Relaxed structures: MgS/Hg0.25Mg0.75S on ZnSe(001)

Each layer is strained to the substrate's lattice, and an alloy is one quasirandom cell.

A superlattice of the two layers (Hg7Mg41S48), relaxed in r2SCAN:
96
Lattice="7.9861 0 0 0 7.9861 0 0 0 34.3153" pbc="T T T"
Mg 4.01 0.004 0.726
Mg 7.973 0.004 0.714
Mg 4.009 3.987 0.747
Mg 7.971 3.989 0.724
S 1.994 0.001 2.107
S 1.991 3.991 2.117
S 5.995 0.001 2.151
S 5.997 3.991 2.162
Mg 1.995 1.993 3.528
Mg 1.995 5.991 3.524
Mg 5.992 1.993 3.555
Mg 5.992 5.992 3.552
S 0.008 1.995 4.949
S 3.985 1.995 4.946
S 0.008 5.99 4.947
S 3.985 5.989 4.944
Mg 0.002 3.993 6.352
Mg 3.989 3.993 6.352
Mg 0.002 7.985 6.352
Mg 3.989 7.985 6.351
S 1.995 3.993 7.762
S 5.989 3.993 7.757
S 1.994 7.985 7.759
S 5.989 7.985 7.754
Mg 1.991 1.994 9.163
Mg 5.991 1.994 9.163
Mg 1.991 5.991 9.164
Mg 5.99 5.991 9.164
S 3.989 1.989 10.562
S 7.985 1.993 10.575
S 3.989 5.996 10.564
S 7.985 5.992 10.576
Mg 0.002 -0.001 11.99
Mg 3.985 0 11.979
Mg 0.001 3.992 11.98
Mg 3.984 3.992 11.954
S 1.998 -0.001 13.405
S 5.982 0 13.385
S 2.006 3.992 13.379
S 5.971 3.992 13.358
Mg 2.012 2.006 14.804
Mg 5.965 2.006 14.775
Mg 2.015 5.979 14.802
Mg 5.962 5.979 14.772
S 7.967 2.086 16.149
S 7.967 5.886 16.146
S 4.003 2.003 16.225
S 4.003 5.989 16.228
Mg 4.012 0.006 17.629
Mg 4.021 3.995 17.648
Hg 7.929 7.971 17.611
Mg 7.952 3.985 17.67
S 1.997 3.996 18.996
S 2.048 0.002 19.051
S 5.984 3.99 19.115
S 5.898 0.01 19.173
Mg 5.988 5.98 20.534
Hg 2.004 2.016 20.617
Mg 5.988 2.013 20.558
Hg 2.007 5.976 20.624
S 4.087 2.001 22.09
S 7.898 2.001 22.079
S 4.1 5.988 22.071
S 7.888 5.992 22.059
Mg 4.023 4.001 23.467
Mg 7.958 4.004 23.47
Mg 4.024 7.981 23.47
Mg 7.962 7.982 23.469
S 2.003 4.088 24.812
S 2 7.91 24.831
S 5.983 3.994 24.909
S 5.991 7.982 24.921
Hg 2.018 2.014 26.32
Mg 5.974 1.999 26.304
Mg 2.012 5.99 26.34
Mg 5.969 5.983 26.32
S 7.974 5.891 27.699
S 4.084 2.002 27.836
S 7.904 2.071 27.771
S 4 5.991 27.769
Mg 4.031 4.015 29.214
Mg 7.951 4.005 29.241
Hg 7.92 7.947 29.207
Mg 4.015 7.971 29.199
S 2.003 4 30.555
S 2.051 7.979 30.62
S 5.986 4.004 30.694
S 5.885 7.976 30.765
Mg 5.983 2.014 32.119
Mg 5.984 5.972 32.139
Hg 2.01 2.018 32.174
Hg 2.013 5.968 32.195
S 7.9 2.001 33.629
S 7.902 5.985 33.643
S 4.086 2.006 33.655
S 4.087 5.978 33.67
